Relaxed crystal structures

Ge2TeSe (R-3m), relaxed in HSE06:
{"group": "R-3m", "cell": {"a": 4.096, "c": 20.016}, "sites": [["Ge", "6c", 0, 0, 0.2447], ["Te", "3a", 0, 0, 0], ["Se", "3b", 0, 0, 0.5]]}

In2SiSe (I-42d), relaxed in HSE06:
{"group": "I-42d", "cell": {"a": 6.107, "c": 12.417}, "sites": [["Si", "4a", 0, 0, 0], ["Se", "4b", 0, 0, 0.5], ["In", "8d", 0.223, 0.25, 0.125]]}

Ga2GeSe (P-4m2), relaxed in HSE06:
{"group": "P-4m2", "cell": {"a": 4.142, "c": 5.612}, "sites": [["Ge", "1a", 0, 0, 0], ["Se", "1c", 0.5, 0.5, 0.5], ["Ga", "2g", 0, 0.5, 0.2243]]}

Ga2GeSe (Pna21), relaxed in HSE06:
{"group": "Pna2_1", "cell": {"a": 7.073, "b": 8.108, "c": 6.706}, "sites": [["Ge", "4a", 0.091, 0.1234, 0], ["Se", "4a", 0.0815, 0.6267, 0.0009], ["Ga", "4a", 0.0785, 0.113, 0.3636], ["Ga", "4a", 0.0846, 0.6367, 0.3853]]}

ZnGe2Se (Pmn21), relaxed in HSE06:
{"group": "Pmn2_1", "cell": {"a": 4.01, "b": 8.118, "c": 5.737}, "sites": [["Ge", "2a", 0, 0.111, 0], ["Ge", "2a", 0, 0.8676, 0.7459], ["Zn", "2a", 0, 0.6362, 0.0183], ["Se", "2a", 0, 0.3747, 0.7807]]}

CdGe2Se (Pmm2), relaxed in HSE06:
{"group": "Pmm2", "cell": {"a": 4.11, "b": 12.785, "c": 5.916}, "sites": [["Ge", "1a", 0, 0, 0], ["Ge", "1c", 0.5, 0, 0.243], ["Ge", "2h", 0.5, 0.1468, 0.5283], ["Ge", "2g", 0, 0.1581, 0.7636], ["Cd", "2g", 0, 0.3133, 0.0395], ["Se", "2h", 0.5, 0.3188, 0.331], ["Cd", "1d", 0.5, 0.5, 0.575], ["Se", "1b", 0, 0.5, 0.8464]]}

CdGe2Se (Pmn21), relaxed in HSE06:
{"group": "Pmn2_1", "cell": {"a": 4.094, "b": 8.465, "c": 5.974}, "sites": [["Ge", "2a", 0, 0.1053, 0], ["Ge", "2a", 0, 0.8823, 0.7343], ["Cd", "2a", 0, 0.6497, 0.0205], ["Se", "2a", 0, 0.3641, 0.8097]]}

Ga2GeSe (R3m), relaxed in HSE06:
{"group": "R3m", "cell": {"a": 4.115, "c": 19.859}, "sites": [["Ga", "3a", 0, 0, 0], ["Ge", "3a", 0, 0, 0.1226], ["Ga", "3a", 0, 0, 0.4783], ["Se", "3a", 0, 0, 0.6116]]}

Ga2GeSe (P-3m1), relaxed in HSE06:
{"group": "P-3m1", "cell": {"a": 3.783, "c": 16.142}, "sites": [["Ga", "2c", 0, 0, 0.0758], ["Ge", "2d", "1/3", "2/3", 0.153], ["Ga", "2d", "1/3", "2/3", 0.3046], ["Se", "2d", "1/3", "2/3", 0.6244]]}
